Relaxed crystal structures

BaSrCe2O6 (P21/m), relaxed in r2SCAN:
{"group": "P2_1/m", "cell": {"a": 6.132, "b": 8.716, "c": 6.204, "beta": 89.9}, "sites": [["Ba", "2e", 0.0078, 0.25, 0.534], ["Sr", "2e", 0.4895, 0.25, 0.0392], ["Ce", "2a", 0, 0, 0], ["Ce", "2d", 0.5, 0, 0.5], ["O", "2e", 0.5803, 0.25, 0.4513], ["O", "2e", 0.8986, 0.25, 0.9853], ["O", "4f", 0.2101, 0.0426, 0.29], ["O", "4f", 0.2946, 0.0555, 0.7952]]}

BaSrSiO4 (P3m1), relaxed in r2SCAN:
{"group": "P3m1", "cell": {"a": 5.825, "c": 7.453}, "sites": [["Sr", "1a", 0, 0, 0], ["Ba", "1a", 0, 0, 0.4993], ["Sr", "1b", "1/3", "2/3", 0.8117], ["Ba", "1c", "2/3", "1/3", 0.1702], ["Si", "1b", "1/3", "2/3", 0.2891], ["Si", "1c", "2/3", "1/3", 0.7106], ["O", "1b", "1/3", "2/3", 0.5058], ["O", "1c", "2/3", "1/3", 0.4954], ["O", "3d", 0.1828, 0.8172, 0.2056], ["O", "3d", 0.8174, 0.1826, 0.7944]]}

BaSrB2O5 (P-1), relaxed in r2SCAN:
{"group": "P-1", "cell": {"a": 4.015, "b": 6.553, "c": 10.649, "alpha": 105.02, "beta": 89.97, "gamma": 91.01}, "sites": [["Ba", "2i", 0.754, 0.2203, 0.391], ["Sr", "2i", 0.221, 0.3339, 0.0813], ["B", "2i", 0.6595, 0.647, 0.3186], ["B", "2i", 0.3193, 0.8652, 0.1864], ["O", "2i", 0.2815, 0.7161, 0.0722], ["O", "2i", 0.2236, 0.0694, 0.2089], ["O", "2i", 0.7197, 0.4708, 0.2224], ["O", "2i", 0.4774, 0.8193, 0.2965], ["O", "2i", 0.752, 0.6687, 0.4445]]}

BaSrB2O5 (P-1), relaxed in r2SCAN:
{"group": "P-1", "cell": {"a": 4.14, "b": 6.311, "c": 10.466, "alpha": 104.06, "beta": 89.18, "gamma": 93.97}, "sites": [["Sr", "2i", 0.7343, 0.2313, 0.4081], ["Ba", "2i", 0.209, 0.3102, 0.0805], ["B", "2i", 0.6682, 0.6449, 0.3303], ["B", "2i", 0.3097, 0.8778, 0.2148], ["O", "2i", 0.3, 0.7496, 0.0901], ["O", "2i", 0.1804, 0.075, 0.2528], ["O", "2i", 0.7155, 0.4703, 0.2289], ["O", "2i", 0.4806, 0.8209, 0.3188], ["O", "2i", 0.7704, 0.6577, 0.4548]]}

BaSrSi2O6 (C2/c), relaxed in r2SCAN:
{"group": "C2/c", "cell": {"a": 10.436, "b": 10.79, "c": 5.139, "beta": 95.18}, "sites": [["Sr", "4e", 0, 0.8941, 0.25], ["Ba", "4e", 0, 0.322, 0.25], ["Si", "8f", 0.2802, 0.0861, 0.2314], ["O", "8f", 0.1265, 0.0926, 0.2042], ["O", "8f", 0.3599, 0.2114, 0.2679], ["O", "8f", 0.3327, 0.0084, -0.0209]]}

BaSrSi2O6 (C2/c), relaxed in r2SCAN:
{"group": "C2/c", "cell": {"a": 10.57, "b": 11.379, "c": 4.834, "beta": 90.45}, "sites": [["Ba", "4e", 0, 0.8868, 0.25], ["Sr", "4e", 0, 0.3238, 0.25], ["Si", "8f", 0.2779, 0.0837, 0.219], ["O", "8f", 0.1289, 0.1081, 0.2419], ["O", "8f", 0.3726, 0.1872, 0.293], ["O", "8f", 0.3144, 0.0388, -0.1017]]}

BaSrSiO4 (Cmc21), relaxed in r2SCAN:
{"group": "Cmc2_1", "cell": {"a": 5.684, "b": 10.133, "c": 7.533}, "sites": [["Sr", "4a", 0, 0.0128, 0.952], ["Ba", "4a", 0, 0.344, 0.7438], ["Si", "4a", 0, 0.3297, 0.2285], ["O", "4a", 0, 0.3966, 0.4248], ["O", "4a", 0, 0.1664, 0.2249], ["O", "8b", 0.242, 0.3795, 0.1339]]}

BaSrZr2O6 (Cmcm), relaxed in r2SCAN:
{"group": "Cmcm", "cell": {"a": 8.298, "b": 8.36, "c": 8.305}, "sites": [["Ba", "4c", 0, 0.0056, 0.25], ["Sr", "4c", 0, 0.5075, 0.25], ["Zr", "8d", 0.25, 0.25, 0], ["O", "8e", 0.2323, 0, 0], ["O", "8f", 0, 0.2731, 0.0392], ["O", "8g", 0.2101, 0.7424, 0.25]]}
